Relaxed crystal structures

TaON (P21/c), relaxed in HSE06:
{"group": "P2_1/c", "cell": {"a": 4.967, "b": 5.026, "c": 5.171, "beta": 99.74}, "sites": [["Ta", "4e", 0.2928, 0.0454, 0.2154], ["O", "4e", 0.0623, 0.3258, 0.3476], ["N", "4e", 0.4455, 0.7561, 0.4791]]}

TaON (Pca21), relaxed in HSE06:
{"group": "Pca2_1", "cell": {"a": 5.11, "b": 4.866, "c": 4.984}, "sites": [["Ta", "4a", 0.0287, 0.2841, 0.25], ["O", "4a", 0.3721, 0.0663, 0.1311], ["N", "4a", 0.2332, 0.5393, 0.0038]]}

W5O2N6 (P63/mmc), relaxed in HSE06:
{"group": "P6_3/mmc", "cell": {"a": 5.689, "c": 10.066}, "sites": [["W", "2a", 0, 0, 0], ["W", "6h", 0.1674, 0.3348, 0.25], ["W", "2d", "2/3", "1/3", 0.25], ["N", "12k", 0.8374, 0.6748, 0.1229], ["O", "4f", "1/3", "2/3", 0.1311]]}

TiW6O2N10 (C2/m), relaxed in HSE06:
{"group": "C2/m", "cell": {"a": 4.977, "b": 8.604, "c": 9.067, "beta": 99.56}, "sites": [["Ti", "2a", 0, 0, 0], ["W", "4i", 0.7684, 0, 0.2832], ["W", "8j", 0.7675, 0.3301, 0.2824], ["O", "4i", 0.3743, 0, 0.1399], ["N", "8j", 0.3954, 0.3384, 0.1446], ["N", "4i", 0.4742, 0, 0.4216], ["N", "8j", 0.4773, 0.3346, 0.4229]]}

W5O2N6 (P63mc), relaxed in HSE06:
{"group": "P6_3mc", "cell": {"a": 5.689, "c": 10.357}, "sites": [["W", "2b", "1/3", "2/3", 0], ["W", "2b", "1/3", "2/3", 0.2686], ["W", "6c", 0.8338, 0.1662, 0.2432], ["N", "6c", 0.4886, 0.5114, 0.1307], ["N", "6c", 0.5129, 0.4871, 0.3727], ["O", "2a", 0, 0, 0.1272], ["O", "2a", 0, 0, 0.3592]]}

W11O4N16 (Cm), relaxed in HSE06:
{"group": "Cm", "cell": {"a": 4.975, "b": 14.343, "c": 9.07, "beta": 100.52}, "sites": [["W", "2a", 0, 0, 0], ["W", "2a", 0.0969, 0, 0.2987], ["W", "4b", 0.0894, 0.1999, 0.2877], ["W", "4b", 0.092, 0.4002, 0.2865], ["W", "2a", 0.2446, 0, 0.7281], ["W", "4b", 0.2336, 0.1993, 0.729], ["W", "4b", 0.238, 0.3991, 0.7255], ["N", "2a", 0.3669, 0, 0.1494], ["N", "4b", 0.387, 0.4039, 0.1508], ["O", "4b", 0.3789, 0.2002, 0.156], ["N", "2a", 0.4831, 0, 0.4301], ["N", "4b", 0.4669, 0.2003, 0.429], ["N", "4b", 0.4712, 0.398, 0.4308], ["N", "2a", 0.5356, 0, 0.5863], ["N", "4b", 0.5176, 0.2009, 0.586], ["N", "4b", 0.525, 0.3991, 0.5874], ["N", "2a", 0.6276, 0, 0.867], ["N", "4b", 0.6163, 0.4007, 0.8694], ["O", "4b", 0.6118, 0.2004, 0.858]]}

W10O3N15 (Cm), relaxed in HSE06:
{"group": "Cm", "cell": {"a": 4.978, "b": 25.831, "c": 9.068, "beta": 100.54}, "sites": [["W", "4b", 0, 0.1113, 0], ["W", "2a", 0.0908, 0, 0.286], ["W", "4b", 0.0972, 0.1112, 0.2985], ["W", "4b", 0.0895, 0.2222, 0.2874], ["W", "4b", 0.092, 0.3334, 0.2862], ["W", "4b", 0.0924, 0.4443, 0.2858], ["W", "2a", 0.2354, 0, 0.732], ["W", "4b", 0.2448, 0.1111, 0.7278], ["W", "4b", 0.2338, 0.2219, 0.7286], ["W", "4b", 0.238, 0.3328, 0.7251], ["W", "4b", 0.2382, 0.4446, 0.7249], ["O", "2a", 0.3801, 0, 0.1548], ["N", "4b", 0.3669, 0.1112, 0.1491], ["O", "4b", 0.3787, 0.2223, 0.1557], ["N", "4b", 0.3871, 0.3354, 0.1506], ["N", "4b", 0.3874, 0.4421, 0.1503], ["N", "2a", 0.4692, 0, 0.4279], ["N", "4b", 0.4832, 0.1111, 0.4296], ["N", "4b", 0.467, 0.2224, 0.4286], ["N", "4b", 0.4713, 0.3322, 0.4305], ["N", "4b", 0.4704, 0.4455, 0.4305], ["N", "2a", 0.5194, 0, 0.585], ["N", "4b", 0.5354, 0.1112, 0.5859], ["N", "4b", 0.5177, 0.2228, 0.5857], ["N", "4b", 0.5251, 0.3328, 0.5871], ["N", "4b", 0.5243, 0.445, 0.5875], ["O", "2a", 0.6152, 0, 0.8567], ["N", "4b", 0.6278, 0.1113, 0.8666], ["O", "4b", 0.6121, 0.2225, 0.8577], ["N", "4b", 0.6165, 0.3336, 0.869], ["N", "4b", 0.6163, 0.4437, 0.8694]]}

W4ON5 (Cm), relaxed in HSE06:
{"group": "Cm", "cell": {"a": 4.949, "b": 8.551, "c": 5.401, "beta": 106.56}, "sites": [["W", "2a", 0, 0, 0], ["W", "2a", 0.2074, 0, 0.5363], ["W", "4b", 0.1992, 0.3293, 0.514], ["O", "2a", 0.4451, 0, 0.2754], ["N", "4b", 0.464, 0.3415, 0.2768], ["N", "2a", 0.6204, 0, 0.762], ["N", "4b", 0.6032, 0.3348, 0.7674]]}

W9O3N13 (Cm), relaxed in HSE06:
{"group": "Cm", "cell": {"a": 9.949, "b": 5.736, "c": 9.187, "beta": 99.47}, "sites": [["W", "2a", 0, 0, 0], ["W", "2a", 0.0753, 0, 0.3052], ["W", "2a", 0.5734, 0, 0.2941], ["W", "4b", 0.3248, 0.2521, 0.296], ["W", "2a", 0.1391, 0, 0.7246], ["W", "2a", 0.6397, 0, 0.7373], ["W", "4b", 0.3894, 0.2489, 0.7265], ["O", "2a", 0.2146, 0, 0.162], ["O", "2a", 0.7214, 0, 0.1649], ["O", "2a", 0.3248, 0, 0.8554], ["N", "4b", 0.9724, 0.241, 0.1608], ["N", "2a", 0.2656, 0, 0.4345], ["N", "2a", 0.7623, 0, 0.4356], ["N", "4b", 0.5102, 0.2467, 0.4365], ["N", "2a", 0.2863, 0, 0.588], ["N", "2a", 0.7854, 0, 0.5904], ["N", "4b", 0.5344, 0.2485, 0.5908], ["N", "2a", 0.8293, 0, 0.8698], ["N", "4b", 0.075, 0.2406, 0.8674]]}

W10O3N15 (P3m1), relaxed in HSE06:
{"group": "P3m1", "cell": {"a": 8.606, "c": 9.055}, "sites": [["W", "1b", "1/3", "2/3", 0], ["W", "1c", "2/3", "1/3", -0.0003], ["W", "1a", 0, 0, 0.286], ["W", "1b", "1/3", "2/3", 0.2961], ["W", "1c", "2/3", "1/3", 0.2984], ["W", "6e", 0.3339, 0.0006, 0.2837], ["W", "3d", 0.222, 0.778, 0.7122], ["W", "3d", 0.5543, 0.4457, 0.7182], ["W", "3d", 0.8884, 0.1116, 0.7194], ["O", "3d", 0.1102, 0.8898, 0.1556], ["N", "3d", 0.4378, 0.5622, 0.1496], ["N", "3d", 0.7711, 0.2289, 0.1516], ["N", "3d", 0.11, 0.89, 0.4239], ["N", "3d", 0.4475, 0.5525, 0.4245], ["N", "3d", 0.7799, 0.2201, 0.4269], ["N", "3d", 0.1098, 0.8902, 0.5775], ["N", "3d", 0.4443, 0.5557, 0.5769], ["N", "3d", 0.7793, 0.2207, 0.5802], ["O", "3d", 0.111, 0.889, 0.8461], ["N", "3d", 0.4372, 0.5628, 0.8529], ["N", "3d", 0.7723, 0.2277, 0.8571]]}

W10O3N15 (Cm), relaxed in HSE06:
{"group": "Cm", "cell": {"a": 14.921, "b": 8.615, "c": 9.067, "beta": 100.54}, "sites": [["W", "2a", 0.3333, 0, 0], ["W", "2a", 0.6668, 0, -0.0003], ["W", "2a", 0.032, 0, 0.2887], ["W", "2a", 0.3665, 0, 0.2991], ["W", "2a", 0.6998, 0, 0.2975], ["W", "4b", 0.0319, 0.3335, 0.2855], ["W", "4b", 0.3649, 0.3335, 0.2865], ["W", "4b", 0.6986, 0.333, 0.2865], ["W", "2a", 0.0816, 0, 0.7285], ["W", "2a", 0.4157, 0, 0.7278], ["W", "2a", 0.7475, 0, 0.7246], ["W", "4b", 0.0805, 0.3326, 0.7247], ["W", "4b", 0.4143, 0.3328, 0.7297], ["W", "4b", 0.7467, 0.3311, 0.7282], ["O", "2a", 0.1279, 0, 0.1559], ["N", "2a", 0.4564, 0, 0.1499], ["N", "2a", 0.7902, 0, 0.1498], ["N", "4b", 0.1301, 0.3398, 0.1494], ["O", "4b", 0.4619, 0.3345, 0.1555], ["N", "4b", 0.7968, 0.3402, 0.1506], ["N", "2a", 0.1579, 0, 0.4288], ["N", "2a", 0.4953, 0, 0.4294], ["N", "2a", 0.8275, 0, 0.4309], ["N", "4b", 0.1578, 0.3313, 0.4292], ["N", "4b", 0.4923, 0.3346, 0.4287], ["N", "4b", 0.8245, 0.3287, 0.4313], ["N", "2a", 0.1756, 0, 0.5862], ["N", "2a", 0.5124, 0, 0.5857], ["N", "2a", 0.8446, 0, 0.5876], ["N", "4b", 0.175, 0.3346, 0.5855], ["N", "4b", 0.5092, 0.3345, 0.5857], ["N", "4b", 0.8429, 0.3304, 0.5882], ["N", "2a", 0.2087, 0, 0.8693], ["N", "2a", 0.5432, 0, 0.8667], ["O", "2a", 0.8737, 0, 0.8589], ["N", "4b", 0.2063, 0.3366, 0.8669], ["O", "4b", 0.5398, 0.3342, 0.8582], ["N", "4b", 0.8738, 0.3351, 0.8696]]}
